Relaxed structures from a DFT study of C substituting for Si at the (110) twin boundary in MnP-type NiSi

They can include metastable forms and reference structures, such as a clean host or a free molecule. Learned potentials proposed many of the starting structures, and made any amorphous part.

A slab (1 C, 72 Ni and 71 Si atoms), relaxed in r2SCAN with the first 24 atoms held:
144
Lattice="5.5689 6.1081 0 -5.5689 6.1081 0 0 0 37.12" pbc="T T F"
Si -1.821 2.359 17.306
Si -1.821 8.467 17.306
Ni 0.339 1.717 17.931
Ni -2.386 4.613 17.909
Ni 3.183 4.613 17.909
Ni 0.339 7.825 17.931
Si 1.032 3.9 18.268
Si 1.032 10.008 18.268
Si -3.737 6.305 18.835
Si 1.832 6.305 18.835
Ni -0.304 5.476 19.248
Ni -3.089 8.527 19.225
Ni 2.48 8.527 19.225
Ni -0.304 11.584 19.248
Si -0.96 3.261 19.644
Si -0.96 9.369 19.644
Si -1.754 6.962 20.218
Si 3.815 6.962 20.218
Ni -2.452 4.786 20.535
Ni 3.117 4.786 20.535
Ni 0.395 1.574 20.56
Ni 0.395 7.682 20.56
Si -4.607 5.432 21.175
Si 0.962 5.431 21.175
Si -1.593 5.705 6.462
Ni 0.077 0.361 6.75
Si 3.631 5.372 6.785
Ni -2.372 3.58 6.929
Ni 0.432 6.662 6.947
Si 0.29 2.521 7.084
Si 1.021 8.859 7.117
C 1.89 5.628 7.405
Si -3.805 5.187 7.494
Ni 1.935 3.836 7.87
Ni -3.241 7.36 8.022
Ni -0.372 4.499 8.126
Ni 2.496 7.353 8.092
Ni -0.31 10.495 8.094
Si -1.036 6.774 8.619
Si 4.694 6.771 8.684
Si -1.862 9.065 8.909
Si -1.84 2.99 9.004
Ni 0.38 2.37 9.543
Ni -2.459 5.255 9.482
Ni 3.189 5.276 9.49
Ni 0.336 8.406 9.456
Si 0.995 4.589 9.977
Si 0.947 10.646 9.98
Si 1.886 6.995 10.349
Si -3.689 6.984 10.356
Ni -0.332 6.251 10.824
Ni 2.465 3.125 10.924
Ni 5.245 6.243 10.871
Ni 2.449 9.235 10.924
Si -0.937 2.396 11.412
Si -0.932 8.506 11.371
Si -1.851 4.853 11.759
Si 3.717 4.85 11.756
Ni 0.357 4.096 12.233
Ni -2.433 7.094 12.319
Ni 3.128 7.098 12.33
Ni 0.35 10.205 12.25
Si -4.628 6.365 12.775
Si 0.926 6.366 12.756
Si 1.86 2.694 13.179
Si 1.852 8.807 13.183
Ni -0.327 1.972 13.678
Ni -3.111 4.958 13.702
Ni 2.454 4.96 13.688
Ni -0.331 8.081 13.665
Si -0.919 4.229 14.142
Si -0.923 10.339 14.146
Si -1.833 6.656 14.596
Si 3.733 6.652 14.602
Ni -5.215 5.934 15.038
Ni 0.354 5.936 15.031
Ni -2.43 2.809 15.075
Ni -2.429 8.921 15.077
Si 0.946 2.055 15.614
Si 0.94 8.163 15.61
Si -3.677 4.53 15.967
Si 1.891 4.535 15.962
Ni -0.318 3.791 16.376
Ni -0.319 9.9 16.379
Ni -3.12 6.756 16.514
Ni 2.447 6.759 16.516
Si -0.884 6.075 16.997
Si 4.683 6.076 17.001
Si 1.897 3.034 21.467
Si 1.898 9.143 21.468
Ni -0.342 3.723 21.957
Ni -0.342 9.832 21.956
Ni -3.105 6.86 22.112
Ni 2.463 6.86 22.112
Si -0.891 1.494 22.507
Si -0.891 7.603 22.507
Si -1.838 5.129 22.864
Si 3.731 5.13 22.864
Ni -2.435 2.901 23.431
Ni -5.215 5.883 23.408
Ni 0.353 5.883 23.407
Ni -2.435 9.01 23.431
Si 0.954 3.628 23.864
Si 0.954 9.736 23.863
Si -3.718 7.315 24.341
Si 1.851 7.315 24.341
Ni -0.332 1.936 24.758
Ni -3.113 5.062 24.791
Ni 2.456 5.062 24.791
Ni -0.333 8.044 24.758
Si -0.926 5.799 25.323
Si 4.642 5.8 25.323
Si -1.86 3.34 25.685
Si -1.86 9.448 25.685
Ni 0.35 4.077 26.117
Ni 0.35 10.185 26.116
Ni -2.436 7.2 26.231
Ni 3.133 7.2 26.231
Si 0.909 1.817 26.721
Si 0.909 7.926 26.721
Si -3.727 5.488 27.081
Si 1.842 5.487 27.081
Ni 2.44 3.239 27.599
Ni -0.316 6.192 27.611
Ni 5.253 6.192 27.612
Ni 2.44 9.347 27.599
Si -0.971 3.976 27.994
Si -0.97 10.084 27.993
Si -1.795 7.629 28.52
Si 3.774 7.628 28.52
Ni 0.311 2.349 28.91
Ni -2.43 5.446 28.911
Ni 3.139 5.446 28.912
Ni 0.312 8.458 28.91
Si -4.501 6.297 29.512
Si 1.067 6.297 29.512
Si 1.749 3.906 29.875
Si 1.751 10.014 29.875
Ni -0.298 4.687 30.008
Ni -0.297 10.795 30.007
Ni -3.199 7.906 30.16
Ni 2.37 7.906 30.161
Si -1.511 3.047 30.623
Si -1.512 9.157 30.623

A slab (72 Ni and 72 Si atoms), relaxed in r2SCAN with the first 24 atoms held:
144
Lattice="5.5689 6.1081 0 -5.5689 6.1081 0 0 0 37.12" pbc="T T F"
Si -1.821 2.359 17.306
Si -1.821 8.467 17.306
Ni 0.339 1.717 17.931
Ni -2.386 4.613 17.909
Ni 3.183 4.613 17.909
Ni 0.339 7.825 17.931
Si 1.032 3.9 18.268
Si 1.032 10.008 18.268
Si -3.737 6.305 18.835
Si 1.832 6.305 18.835
Ni -0.304 5.476 19.248
Ni -3.089 8.527 19.225
Ni 2.48 8.527 19.225
Ni -0.304 11.584 19.248
Si -0.96 3.261 19.644
Si -0.96 9.369 19.644
Si -1.754 6.962 20.218
Si 3.815 6.962 20.218
Ni -2.452 4.786 20.535
Ni 3.117 4.786 20.535
Ni 0.395 1.574 20.56
Ni 0.395 7.682 20.56
Si -4.607 5.432 21.175
Si 0.962 5.431 21.175
Si -1.653 5.792 6.444
Si 3.88 5.463 6.569
Ni 0.239 0.458 6.78
Ni -2.259 3.601 6.909
Ni 0.186 6.998 6.923
Si 1.133 8.997 7.021
Si 0.059 2.61 7.061
Si 1.684 5.484 7.311
Si -3.73 5.192 7.544
Ni -0.368 4.611 8.12
Ni -3.099 7.289 8.058
Ni 2.473 7.467 8.095
Ni -0.244 10.562 8.051
Ni 1.799 3.511 8.168
Si 4.647 6.775 8.633
Si -1.007 6.755 8.747
Si -1.749 9.092 8.81
Si -1.825 3.022 9.025
Ni 3.171 5.273 9.39
Ni 0.379 8.425 9.427
Ni 0.313 2.291 9.594
Ni -2.434 5.24 9.558
Si 0.963 4.598 10.005
Si 0.952 10.648 9.991
Si 1.907 6.99 10.328
Si -3.689 6.976 10.357
Ni 2.464 3.12 10.861
Ni 5.238 6.235 10.857
Ni -0.32 6.26 10.899
Ni 2.444 9.231 10.932
Si -0.924 8.525 11.332
Si -0.948 2.39 11.441
Si 3.698 4.849 11.718
Si -1.853 4.842 11.799
Ni 0.356 4.1 12.243
Ni -2.431 7.108 12.309
Ni 3.126 7.092 12.335
Ni 0.346 10.22 12.251
Si -4.632 6.373 12.775
Si 0.947 6.372 12.784
Si 1.866 2.702 13.154
Si 1.852 8.818 13.181
Ni -0.331 8.085 13.649
Ni -0.324 1.978 13.689
Ni -3.117 4.97 13.719
Ni 2.461 4.956 13.688
Si -0.924 10.344 14.14
Si -0.921 4.234 14.154
Si -1.826 6.663 14.597
Si 3.735 6.655 14.605
Ni -5.216 5.936 15.04
Ni 0.357 5.939 15.04
Ni -2.432 2.809 15.081
Ni -2.428 8.92 15.063
Si 0.951 2.057 15.616
Si 0.937 8.164 15.603
Si -3.68 4.529 15.972
Si 1.897 4.533 15.961
Ni -0.316 3.79 16.377
Ni -0.321 9.899 16.376
Ni -3.118 6.757 16.512
Ni 2.445 6.761 16.518
Si -0.885 6.076 17.001
Si 4.683 6.075 17.002
Si 1.897 3.034 21.468
Si 1.897 9.143 21.468
Ni -0.342 3.723 21.956
Ni -0.342 9.832 21.956
Ni -3.105 6.86 22.111
Ni 2.463 6.86 22.112
Si -0.892 1.494 22.507
Si -0.891 7.603 22.506
Si -1.838 5.129 22.864
Si 3.731 5.13 22.864
Ni -2.435 2.901 23.431
Ni -5.215 5.883 23.408
Ni 0.353 5.883 23.407
Ni -2.435 9.01 23.431
Si 0.954 3.628 23.864
Si 0.954 9.736 23.864
Si -3.718 7.315 24.341
Si 1.851 7.315 24.341
Ni -0.332 1.936 24.758
Ni -3.113 5.062 24.792
Ni 2.456 5.062 24.791
Ni -0.333 8.044 24.758
Si -0.926 5.799 25.323
Si 4.642 5.799 25.323
Si -1.859 3.339 25.685
Si -1.86 9.448 25.685
Ni 0.35 4.076 26.116
Ni 0.35 10.184 26.116
Ni -2.436 7.199 26.231
Ni 3.133 7.199 26.231
Si 0.909 1.816 26.721
Si 0.909 7.925 26.721
Si -3.727 5.486 27.081
Si 1.842 5.487 27.081
Ni 2.44 3.238 27.599
Ni -0.316 6.191 27.611
Ni 5.253 6.19 27.611
Ni 2.44 9.346 27.599
Si -0.97 3.975 27.993
Si -0.97 10.083 27.993
Si -1.795 7.627 28.521
Si 3.774 7.627 28.521
Ni 0.311 2.348 28.91
Ni -2.43 5.445 28.911
Ni 3.139 5.444 28.912
Ni 0.311 8.456 28.91
Si -4.501 6.295 29.511
Si 1.068 6.295 29.511
Si 1.749 3.905 29.876
Si 1.75 10.012 29.875
Ni -0.297 4.686 30.007
Ni -0.297 10.794 30.007
Ni -3.199 7.905 30.161
Ni 2.37 7.904 30.16
Si -1.512 3.047 30.623
Si -1.511 9.155 30.623
